Relaxed point defects in CoNiSi4 (Fd-3m)

Each is one defect in a periodic cell, named by the atoms that it adds and removes. Nearby atoms may have rearranged, and its site needn't be the most stable one. Unless it was free, the lattice is the bulk crystal's, which may come from another functional.

One Co vacancy (Co15Ni16Si64), relaxed in r2SCAN:
95
Lattice="0 10.6679 0 -10.6679 0 0 0 0 10.6679" pbc="T T T"
Ni -5.334 0 0
Ni -2.645 2.645 0
Co -5.334 5.334 0
Ni 0 5.334 0
Ni -8.023 8.023 0
Co -2.636 8.032 0.007
Si -9.347 1.321 1.321
Si -6.701 1.331 1.331
Si -4.009 1.336 1.336
Si -1.251 1.279 1.279
Si -9.336 3.967 1.331
Si -6.68 3.988 1.285
Si -3.994 4.034 1.337
Si -9.332 6.659 1.336
Si -6.634 6.674 1.337
Si -3.991 6.676 1.335
Si -1.374 6.662 1.34
Si -4.006 9.294 1.34
Si -9.389 9.417 1.279
Si -1.279 9.389 1.251
Si -1.34 4.006 1.374
Si -6.662 9.328 1.374
Ni -2.645 0 2.645
Co -0.007 2.636 2.636
Ni 0 8.023 2.645
Co -8.032 10.661 2.636
Ni -5.341 2.665 2.665
Ni -8.003 5.327 2.665
Co -2.668 5.334 2.668
Co -5.334 8 2.668
Si -9.336 1.331 3.967
Si -6.68 1.285 3.988
Si -3.994 1.337 4.034
Si -1.34 1.374 4.006
Si -9.383 3.988 3.988
Si -6.665 4.003 4.003
Si -3.966 4.002 4.002
Si -1.335 3.991 3.991
Si -1.337 6.634 3.994
Si -9.331 6.674 4.034
Si -6.665 6.702 4.002
Si -4.002 6.665 3.966
Si -9.294 9.328 4.006
Si -6.676 9.333 3.991
Si -4.034 9.331 3.994
Si -1.336 9.332 4.009
Co -5.334 0 5.334
Ni 0 0 5.334
Ni -8.003 2.665 5.327
Co -2.668 2.668 5.334
Ni -5.334 5.334 5.334
Co 0 5.334 5.334
Co -8 8 5.334
Ni -2.665 8.003 5.341
Si -1.337 3.994 6.634
Si -6.674 9.331 6.634
Si -9.332 1.336 6.659
Si -6.634 1.337 6.674
Si -3.991 1.335 6.676
Si -1.374 1.34 6.662
Si -9.331 4.034 6.674
Si -6.665 4.002 6.702
Si -4.002 3.966 6.665
Si -9.333 6.676 6.676
Si -6.702 6.665 6.665
Si -4.003 6.665 6.665
Si -1.285 6.68 6.68
Si -9.328 9.294 6.662
Si -1.331 9.336 6.701
Si -3.988 9.383 6.68
Ni -8.023 0 8.023
Co -2.636 0.007 8.032
Ni 0 2.645 8.023
Co -5.334 2.668 8
Co -8 5.334 8
Ni -2.665 5.341 8.003
Co -10.661 8.032 8.032
Ni -5.327 8.003 8.003
Si -4.006 1.34 9.294
Si -6.662 1.374 9.328
Si -9.294 4.006 9.328
Si -6.676 3.991 9.333
Si -4.034 3.994 9.331
Si -1.336 4.009 9.332
Si -6.674 6.634 9.331
Si -9.328 6.662 9.294
Si -1.331 6.701 9.336
Si -6.659 9.332 9.332
Si -3.967 9.336 9.336
Si -1.321 9.347 9.347
Si -9.389 1.279 9.417
Si -1.279 1.251 9.389
Si -3.988 6.68 9.383
Si -9.417 9.389 9.389
Co -8.032 2.636 10.661

One Ni vacancy (Co16Ni15Si64), relaxed in r2SCAN:
95
Lattice="0 10.6679 0 -10.6679 0 0 0 0 10.6679" pbc="T T T"
Ni -5.334 0 0
Co 0 0 0
Ni -2.67 2.67 0
Co -5.334 5.334 0
Ni 0 5.334 0
Ni -7.998 7.998 0
Co -2.666 8.001 0.006
Si -9.337 1.331 1.331
Si -6.713 1.34 1.34
Si -4.002 1.343 1.343
Si -1.294 1.33 1.33
Si -9.328 3.955 1.34
Si -6.671 3.997 1.291
Si -4.003 4.038 1.331
Si -9.325 6.666 1.343
Si -6.63 6.665 1.331
Si -4 6.668 1.333
Si -1.384 6.664 1.345
Si -4.004 9.284 1.345
Si -1.33 9.338 1.294
Si -9.338 9.373 1.33
Si -1.345 4.004 1.384
Si -6.664 9.323 1.384
Ni -2.67 0 2.67
Ni -5.342 2.685 2.685
Co -0.006 2.666 2.666
Ni -7.983 5.326 2.685
Co -2.692 5.334 2.692
Co -5.334 7.976 2.692
Ni 0 7.998 2.67
Co -8.001 10.662 2.666
Si -9.328 1.34 3.955
Si -6.671 1.291 3.997
Si -4.003 1.331 4.038
Si -1.345 1.384 4.004
Si -9.377 3.997 3.997
Si -4.009 4.038 4.038
Si -1.333 4 4
Si -4.038 6.629 4.009
Si -1.331 6.63 4.003
Si -9.337 6.665 4.038
Si -6.629 6.659 4.038
Si -9.284 9.323 4.004
Si -6.668 9.335 4
Si -4.038 9.337 4.003
Si -1.343 9.325 4.002
Si -6.583 4.085 4.085
Co -5.334 0 5.334
Ni 0 0 5.334
Ni -7.983 2.685 5.326
Co -2.692 2.692 5.334
Co 0 5.334 5.334
Co -7.976 7.976 5.334
Ni -2.685 7.983 5.342
Si -4.038 4.009 6.629
Si -1.331 4.003 6.63
Si -6.659 6.629 6.629
Si -4.085 6.583 6.583
Si -6.665 9.337 6.63
Si -9.325 1.343 6.666
Si -6.63 1.331 6.665
Si -4 1.333 6.668
Si -1.384 1.345 6.664
Si -9.337 4.038 6.665
Si -6.629 4.038 6.659
Si -9.335 6.668 6.668
Si -1.291 6.671 6.671
Si -9.323 9.284 6.664
Si -1.34 9.328 6.713
Si -3.997 9.377 6.671
Ni -7.998 0 7.998
Co -2.666 0.006 8.001
Co -5.334 2.692 7.976
Ni 0 2.67 7.998
Co -7.976 5.334 7.976
Ni -2.685 5.342 7.983
Co -10.662 8.001 8.001
Ni -5.326 7.983 7.983
Si -4.004 1.345 9.284
Si -1.33 1.294 9.338
Si -6.664 1.384 9.323
Si -9.284 4.004 9.323
Si -6.668 4 9.335
Si -4.038 4.003 9.337
Si -1.343 4.002 9.325
Si -6.665 6.63 9.337
Si -9.323 6.664 9.284
Si -1.34 6.713 9.328
Si -9.373 9.338 9.338
Si -6.666 9.325 9.325
Si -3.955 9.328 9.328
Si -1.331 9.337 9.337
Si -9.338 1.33 9.373
Si -3.997 6.671 9.377
Co -8.001 2.666 10.662

One Si vacancy (Co16Ni16Si63), relaxed in r2SCAN:
95
Lattice="0 10.6679 0 -10.6679 0 0 0 0 10.6679" pbc="T T T"
Co -5.352 5.316 0.004
Co -2.649 8.019 0.004
Co -10.608 0.059 0.059
Co -8.06 2.608 0.059
Si -6.668 1.333 1.333
Si -4 1.333 1.333
Si -1.333 1.333 1.333
Si -9.334 4 1.333
Si -6.685 3.983 1.311
Si -4 4.042 1.333
Si -9.334 6.667 1.333
Si -6.626 6.667 1.333
Si -4 6.667 1.333
Si -1.375 6.667 1.333
Si -9.334 9.335 1.333
Si -4 9.293 1.333
Si -1.316 9.352 1.311
Si -1.316 3.983 1.356
Si -6.685 9.352 1.356
Co -8.06 0.059 2.608
Co -10.608 2.608 2.608
Ni -5.313 2.677 2.677
Co -2.649 5.316 2.663
Ni -7.991 5.355 2.677
Co -5.352 8.019 2.663
Ni -0.01 7.98 2.677
Ni -2.688 10.658 2.677
Si -4 6.667 3.948
Si -9.334 1.333 4
Si -6.685 1.311 3.983
Si -4 1.333 4.042
Si -1.316 1.356 3.983
Si -9.357 3.983 3.983
Si -6.664 4.004 4.004
Si -3.951 4.004 4.004
Si -1.296 3.963 3.963
Si -1.337 6.618 4.004
Si -9.334 6.667 4.042
Si -6.664 6.717 4.004
Si -4.05 9.331 4.004
Si -1.337 9.331 4.004
Si -9.312 9.352 3.983
Si -6.705 9.372 3.963
Co -5.352 0.004 5.316
Co -2.649 2.663 5.316
Co -10.664 5.316 5.316
Ni -5.332 5.336 5.336
Co -8.005 8.019 5.316
Ni -2.669 7.999 5.336
Ni -7.991 2.677 5.355
Ni -0.01 10.658 5.355
Si -1.337 4.004 6.618
Si -6.664 9.331 6.618
Si -9.334 1.333 6.667
Si -6.626 1.333 6.667
Si -4 1.333 6.667
Si -1.375 1.333 6.667
Si -4 3.948 6.667
Si -9.334 4.042 6.667
Si -6.664 4.004 6.717
Si -9.334 6.667 6.667
Si -6.72 6.667 6.667
Si -4 6.667 6.667
Si -1.281 6.667 6.667
Si -9.334 9.293 6.667
Si -1.337 9.331 6.717
Si -4 9.387 6.667
Co -2.649 0.004 8.019
Co -5.352 2.663 8.019
Ni -0.01 2.677 7.98
Co -8.005 5.316 8.019
Ni -2.669 5.336 7.999
Co -10.664 8.019 8.019
Ni -5.332 7.999 7.999
Ni -7.991 10.658 7.98
Si -9.334 1.333 9.335
Si -4 1.333 9.293
Si -4.05 4.004 9.331
Si -1.337 4.004 9.331
Si -6.664 6.618 9.331
Si -9.334 6.667 9.293
Si -1.337 6.717 9.331
Si -6.664 9.331 9.331
Si -3.951 9.331 9.331
Si -1.316 1.311 9.352
Si -6.685 1.356 9.352
Si -9.312 3.983 9.352
Si -6.705 3.963 9.372
Si -4 6.667 9.387
Si -9.357 9.352 9.352
Si -1.296 9.372 9.372
Ni -2.688 2.677 10.658
Ni -0.01 5.355 10.658
Ni -7.991 7.98 10.658
Ni -5.313 10.658 10.658
